Relaxed structures from a DFT study of these cases:
- H2 adsorbed on bare NiAl(110)
- the reaction H2 → H* + H* on bare NiAl(110)

They can include metastable forms and reference structures, such as a clean host or a free molecule. Learned potentials proposed many of the starting structures, and made any amorphous part.

A slab (Al32H2Ni32), relaxed in r2SCAN+rVV10 with the first 32 atoms held:
66
Lattice="11.4299 0 0 -5.7149 8.0822 0 0 0 22.5" pbc="T T F"
Al 1.429 0 6
Al 4.286 0 6
Al 7.144 0 6
Al 10.001 0 6
Ni 0 2.021 6
Ni 2.858 2.021 6
Ni 5.715 2.021 6
Ni 8.572 2.021 6
Al -1.429 4.041 6
Al 1.429 4.041 6
Al 4.286 4.041 6
Al 7.144 4.041 6
Ni -2.858 6.062 6
Ni 0 6.062 6
Ni 2.858 6.062 6
Ni 5.715 6.062 6
Ni 0 0 8.021
Ni 2.858 0 8.021
Ni 5.715 0 8.021
Ni 8.572 0 8.021
Al -1.429 2.021 8.021
Al 1.429 2.021 8.021
Al 4.286 2.021 8.021
Al 7.144 2.021 8.021
Ni -2.858 4.041 8.021
Ni 0 4.041 8.021
Ni 2.858 4.041 8.021
Ni 5.715 4.041 8.021
Al -4.286 6.062 8.021
Al -1.429 6.062 8.021
Al 1.429 6.062 8.021
Al 4.286 6.062 8.021
Al 1.428 0 10.038
Al 4.286 0 10.038
Al 7.143 0 10.038
Al 10.001 0.001 10.038
Ni 0.001 2.021 10.011
Ni 2.857 2.02 10.011
Ni 5.715 2.021 10.011
Ni 8.572 2.021 10.011
Al -1.429 4.041 10.039
Al 1.429 4.041 10.039
Al 4.286 4.041 10.039
Al 7.143 4.041 10.039
Ni -2.858 6.061 10.012
Ni 0 6.062 10.01
Ni 2.858 6.062 10.011
Ni 5.715 6.062 10.011
Ni 0 0.001 11.942
Ni 5.715 0 11.942
Ni 8.572 0.001 11.94
Ni -2.857 4.041 11.942
Ni 0.001 4.041 11.942
Ni 2.856 4.042 11.943
Ni 5.714 4.041 11.943
Ni -2.858 8.08 11.941
Al -1.428 2.021 12.134
Al 1.429 2.021 12.136
Al 4.286 2.02 12.133
Al 7.143 2.021 12.134
Al -1.428 6.061 12.135
Al 1.428 6.062 12.133
Al 4.287 6.063 12.133
Al 7.142 6.061 12.136
H 2.983 4.283 15.168
H 3.07 4.275 15.907

A slab (Al32H2Ni32), relaxed in r2SCAN+rVV10 with the first 32 atoms held:
66
Lattice="11.4299 0 0 -5.7149 8.0822 0 0 0 22.5" pbc="T T F"
Al 1.429 0 6
Al 4.286 0 6
Al 7.144 0 6
Al 10.001 0 6
Ni 0 2.021 6
Ni 2.858 2.021 6
Ni 5.715 2.021 6
Ni 8.572 2.021 6
Al -1.429 4.041 6
Al 1.429 4.041 6
Al 4.286 4.041 6
Al 7.144 4.041 6
Ni -2.858 6.062 6
Ni 0 6.062 6
Ni 2.858 6.062 6
Ni 5.715 6.062 6
Ni 0 0 8.021
Ni 2.858 0 8.021
Ni 5.715 0 8.021
Ni 8.572 0 8.021
Al -1.429 2.021 8.021
Al 1.429 2.021 8.021
Al 4.286 2.021 8.021
Al 7.144 2.021 8.021
Ni -2.858 4.041 8.021
Ni 0 4.041 8.021
Ni 2.858 4.041 8.021
Ni 5.715 4.041 8.021
Al -4.286 6.062 8.021
Al -1.429 6.062 8.021
Al 1.429 6.062 8.021
Al 4.286 6.062 8.021
Al 4.295 0 10.034
Al 7.135 0 10.034
Ni 0 2.003 10.047
Ni 2.868 2.016 10.002
Ni 5.715 2.029 10.013
Ni 8.562 2.016 10.002
Al -1.429 4.037 10.03
Al 1.429 4.037 10.03
Al 4.287 4.046 10.031
Al 7.143 4.046 10.03
Ni -2.847 6.067 10.002
Ni 0 6.054 10.013
Ni 2.847 6.066 10.002
Ni 5.715 6.08 10.048
Al 1.416 0 10.067
Al 10.014 0.001 10.067
Ni 2.89 0 11.931
Ni 5.715 0.001 11.95
Ni 8.54 0.001 11.931
Ni -2.857 4.042 11.938
Ni 0 4.034 11.941
Ni 2.858 4.042 11.938
Ni 5.715 4.049 11.941
Ni 0 0.001 12.148
Al 4.292 2.027 12.139
Al 7.137 2.027 12.139
Al 1.467 2.052 12.088
Al 9.962 2.052 12.087
Al -4.247 6.031 12.087
Al 4.248 6.032 12.088
Al -1.422 6.056 12.139
Al 1.422 6.056 12.139
H 0.438 0.02 13.678
H 5.279 8.065 13.679

A slab (Al32H2Ni32), relaxed in r2SCAN+rVV10 with the first 32 atoms held:
66
Lattice="11.4299 0 0 -5.7149 8.0822 0 0 0 22.5" pbc="T T F"
Al 1.429 0 6
Al 4.286 0 6
Al 7.144 0 6
Al 10.001 0 6
Ni 0 2.021 6
Ni 2.858 2.021 6
Ni 5.715 2.021 6
Ni 8.572 2.021 6
Al -1.429 4.041 6
Al 1.429 4.041 6
Al 4.286 4.041 6
Al 7.144 4.041 6
Ni -2.858 6.062 6
Ni 0 6.062 6
Ni 2.858 6.062 6
Ni 5.715 6.062 6
Ni 0 0 8.021
Ni 2.858 0 8.021
Ni 5.715 0 8.021
Ni 8.572 0 8.021
Al -1.429 2.021 8.021
Al 1.429 2.021 8.021
Al 4.286 2.021 8.021
Al 7.144 2.021 8.021
Ni -2.858 4.041 8.021
Ni 0 4.041 8.021
Ni 2.858 4.041 8.021
Ni 5.715 4.041 8.021
Al -4.286 6.062 8.021
Al -1.429 6.062 8.021
Al 1.429 6.062 8.021
Al 4.286 6.062 8.021
Al 7.144 0 10.038
Al 10.001 -0.001 10.038
Ni 0 2.02 10.01
Ni 2.858 2.019 10.01
Ni 5.715 2.02 10.01
Ni 8.572 2.021 10.01
Al -1.428 4.041 10.038
Al 1.427 4.041 10.038
Al 4.287 4.041 10.038
Al 7.143 4.041 10.039
Ni -2.857 6.061 10.012
Ni 0 6.061 10.012
Ni 2.857 6.062 10.012
Ni 5.715 6.061 10.012
Al -4.286 8.081 10.039
Al -1.429 8.081 10.039
Ni -2.857 4.039 11.942
Ni 0.001 4.039 11.942
Ni 2.857 4.039 11.94
Ni 5.714 4.039 11.942
Ni -2.857 8.081 11.946
Ni 0.001 8.08 11.942
Ni 2.858 8.081 11.942
Ni 5.714 8.08 11.942
Al -1.427 2.019 12.134
Al 1.428 2.018 12.131
Al 4.287 2.018 12.131
Al 7.144 2.019 12.133
Al -1.428 6.06 12.135
Al 1.429 6.06 12.137
Al 4.286 6.06 12.138
Al 7.144 6.059 12.135
H 2.938 3.879 15.222
H 2.946 3.652 15.93

A slab (Al32H2Ni32), relaxed in r2SCAN+rVV10 with the first 32 atoms held:
66
Lattice="11.4299 0 0 -5.7149 8.0822 0 0 0 22.5" pbc="T T F"
Al 1.429 0 6
Al 4.286 0 6
Al 7.144 0 6
Al 10.001 0 6
Ni 0 2.021 6
Ni 2.858 2.021 6
Ni 5.715 2.021 6
Ni 8.572 2.021 6
Al -1.429 4.041 6
Al 1.429 4.041 6
Al 4.286 4.041 6
Al 7.144 4.041 6
Ni -2.858 6.062 6
Ni 0 6.062 6
Ni 2.858 6.062 6
Ni 5.715 6.062 6
Ni 0 0 8.021
Ni 2.858 0 8.021
Ni 5.715 0 8.021
Ni 8.572 0 8.021
Al -1.429 2.021 8.021
Al 1.429 2.021 8.021
Al 4.286 2.021 8.021
Al 7.144 2.021 8.021
Ni -2.858 4.041 8.021
Ni 0 4.041 8.021
Ni 2.858 4.041 8.021
Ni 5.715 4.041 8.021
Al -4.286 6.062 8.021
Al -1.429 6.062 8.021
Al 1.429 6.062 8.021
Al 4.286 6.062 8.021
Al 1.429 0 10.039
Al 4.286 0 10.039
Al 7.144 0 10.039
Al 10.001 0.001 10.038
Ni 0 2.021 10.011
Ni 2.857 2.021 10.011
Ni 5.715 2.021 10.011
Ni 8.572 2.021 10.011
Al -1.429 4.041 10.039
Al 1.429 4.041 10.039
Al 4.286 4.041 10.038
Al 7.144 4.042 10.039
Ni -2.858 6.062 10.011
Ni 0 6.062 10.011
Ni 2.858 6.062 10.011
Ni 5.715 6.062 10.011
Ni 0 0 11.941
Ni 2.857 0 11.942
Ni 5.716 0 11.942
Ni 8.573 0 11.941
Ni -2.858 4.041 11.942
Ni 0 4.042 11.942
Ni 2.858 4.042 11.941
Ni 5.715 4.041 11.942
Al -1.429 2.021 12.134
Al 1.429 2.021 12.134
Al 4.286 2.021 12.134
Al 7.144 2.021 12.134
Al -4.287 6.062 12.135
Al -1.429 6.062 12.134
Al 1.429 6.062 12.135
Al 4.286 6.062 12.133
H 4.216 5.854 15.749
H 4.087 6.58 15.653

A slab (Al32H2Ni32), relaxed in r2SCAN+rVV10 with the first 32 atoms held:
66
Lattice="11.4299 0 0 -5.7149 8.0822 0 0 0 22.5" pbc="T T F"
Al 1.429 0 6
Al 4.286 0 6
Al 7.144 0 6
Al 10.001 0 6
Ni 0 2.021 6
Ni 2.858 2.021 6
Ni 5.715 2.021 6
Ni 8.572 2.021 6
Al -1.429 4.041 6
Al 1.429 4.041 6
Al 4.286 4.041 6
Al 7.144 4.041 6
Ni -2.858 6.062 6
Ni 0 6.062 6
Ni 2.858 6.062 6
Ni 5.715 6.062 6
Ni 0 0 8.021
Ni 2.858 0 8.021
Ni 5.715 0 8.021
Ni 8.572 0 8.021
Al -1.429 2.021 8.021
Al 1.429 2.021 8.021
Al 4.286 2.021 8.021
Al 7.144 2.021 8.021
Ni -2.858 4.041 8.021
Ni 0 4.041 8.021
Ni 2.858 4.041 8.021
Ni 5.715 4.041 8.021
Al -4.286 6.062 8.021
Al -1.429 6.062 8.021
Al 1.429 6.062 8.021
Al 4.286 6.062 8.021
Al 4.287 0.005 10.03
Al 7.143 0.005 10.03
Ni 0 2.013 10.014
Ni 2.847 2.025 10.002
Ni 5.715 2.04 10.048
Ni 8.583 2.025 10.002
Al -1.419 4.041 10.034
Al 1.42 4.041 10.034
Ni 5.715 6.043 10.048
Ni -2.847 6.057 10.002
Ni 0 6.07 10.014
Ni 2.846 6.057 10.002
Al -4.286 8.078 10.03
Al 4.286 8.078 10.03
Al 4.299 4.041 10.067
Al 7.131 4.041 10.067
Ni 2.857 0 11.938
Ni 5.715 0.008 11.941
Ni 8.572 0.001 11.938
Ni -2.824 4.041 11.932
Ni 2.825 4.041 11.932
Ni 5.715 8.075 11.941
Ni 0 4.041 11.95
Al -1.422 2.015 12.139
Al 1.423 2.015 12.139
Al 4.247 1.99 12.087
Al 7.182 1.991 12.088
Ni 5.714 4.041 12.147
Al -4.248 6.092 12.088
Al -1.422 6.068 12.139
Al 1.423 6.068 12.139
Al 4.247 6.093 12.087
H 5.282 4.044 13.676
H 6.157 4.039 13.676

A slab (Al32H2Ni32), relaxed in r2SCAN+rVV10 with the first 32 atoms held:
66
Lattice="11.4299 0 0 -5.7149 8.0822 0 0 0 22.5" pbc="T T F"
Al 1.429 0 6
Al 4.286 0 6
Al 7.144 0 6
Al 10.001 0 6
Ni 0 2.021 6
Ni 2.858 2.021 6
Ni 5.715 2.021 6
Ni 8.572 2.021 6
Al -1.429 4.041 6
Al 1.429 4.041 6
Al 4.286 4.041 6
Al 7.144 4.041 6
Ni -2.858 6.062 6
Ni 0 6.062 6
Ni 2.858 6.062 6
Ni 5.715 6.062 6
Ni 0 0 8.021
Ni 2.858 0 8.021
Ni 5.715 0 8.021
Ni 8.572 0 8.021
Al -1.429 2.021 8.021
Al 1.429 2.021 8.021
Al 4.286 2.021 8.021
Al 7.144 2.021 8.021
Ni -2.858 4.041 8.021
Ni 0 4.041 8.021
Ni 2.858 4.041 8.021
Ni 5.715 4.041 8.021
Al -4.286 6.062 8.021
Al -1.429 6.062 8.021
Al 1.429 6.062 8.021
Al 4.286 6.062 8.021
Al 1.429 0 10.039
Al 4.287 0 10.039
Al 7.144 0 10.039
Al 10.001 0 10.038
Ni 0 2.021 10.011
Ni 2.858 2.02 10.01
Ni 5.715 2.021 10.011
Ni 8.572 2.021 10.011
Al -1.429 4.041 10.039
Al 1.429 4.041 10.039
Al 4.286 4.041 10.039
Al 7.144 4.041 10.039
Ni -2.857 6.062 10.011
Ni 0 6.062 10.011
Ni 2.857 6.062 10.011
Ni 5.715 6.062 10.011
Ni 0 0 11.942
Ni 5.715 0 11.942
Ni 8.573 0.001 11.941
Ni -2.857 4.041 11.942
Ni 0.001 4.041 11.942
Ni 2.857 4.042 11.945
Ni 5.714 4.041 11.942
Ni -2.857 8.081 11.942
Al -1.428 2.021 12.134
Al 1.429 2.02 12.134
Al 4.286 2.02 12.134
Al 7.143 2.021 12.134
Al -4.287 6.061 12.134
Al -1.428 6.061 12.134
Al 1.429 6.063 12.133
Al 4.286 6.062 12.133
H 2.823 4.236 15.213
H 2.83 4.274 15.956

A slab (Al32H2Ni32), relaxed in r2SCAN+rVV10 with the first 32 atoms held:
66
Lattice="11.4299 0 0 -5.7149 8.0822 0 0 0 22.5" pbc="T T F"
Al 1.429 0 6
Al 4.286 0 6
Al 7.144 0 6
Al 10.001 0 6
Ni 0 2.021 6
Ni 2.858 2.021 6
Ni 5.715 2.021 6
Ni 8.572 2.021 6
Al -1.429 4.041 6
Al 1.429 4.041 6
Al 4.286 4.041 6
Al 7.144 4.041 6
Ni -2.858 6.062 6
Ni 0 6.062 6
Ni 2.858 6.062 6
Ni 5.715 6.062 6
Ni 0 0 8.021
Ni 2.858 0 8.021
Ni 5.715 0 8.021
Ni 8.572 0 8.021
Al -1.429 2.021 8.021
Al 1.429 2.021 8.021
Al 4.286 2.021 8.021
Al 7.144 2.021 8.021
Ni -2.858 4.041 8.021
Ni 0 4.041 8.021
Ni 2.858 4.041 8.021
Ni 5.715 4.041 8.021
Al -4.286 6.062 8.021
Al -1.429 6.062 8.021
Al 1.429 6.062 8.021
Al 4.286 6.062 8.021
Al 1.426 0.022 10.029
Al 4.289 0.022 10.029
Ni -0.017 2.038 10.029
Ni 2.858 2.032 10.024
Ni 5.732 2.038 10.029
Ni 8.572 2.045 10.037
Al -1.44 4.048 10.01
Al 7.155 4.049 10.01
Ni -2.857 6.062 10.032
Ni -0.016 6.06 10.023
Ni 2.857 6.057 10.017
Ni 5.73 6.06 10.022
Al 1.431 8.076 10.03
Al 4.283 8.077 10.03
Al 1.415 4.045 10.065
Al 4.3 4.045 10.065
Ni -0.003 0.006 11.94
Ni 2.858 0.039 11.94
Ni 5.718 0.006 11.94
Ni 2.857 8.052 11.943
Ni -2.858 4.043 12.017
Ni -0.113 4.045 11.988
Ni 2.858 4.049 11.955
Ni 5.828 4.045 11.988
Al 1.416 2.044 12.135
Al 4.299 2.045 12.136
Al 7.154 1.957 12.113
Al 9.991 1.957 12.112
Al -4.282 6.144 12.105
Al -1.433 6.143 12.105
Al 1.421 6.052 12.13
Al 4.294 6.052 12.13
H -1.467 4.319 12.941
H 7.181 4.318 12.94
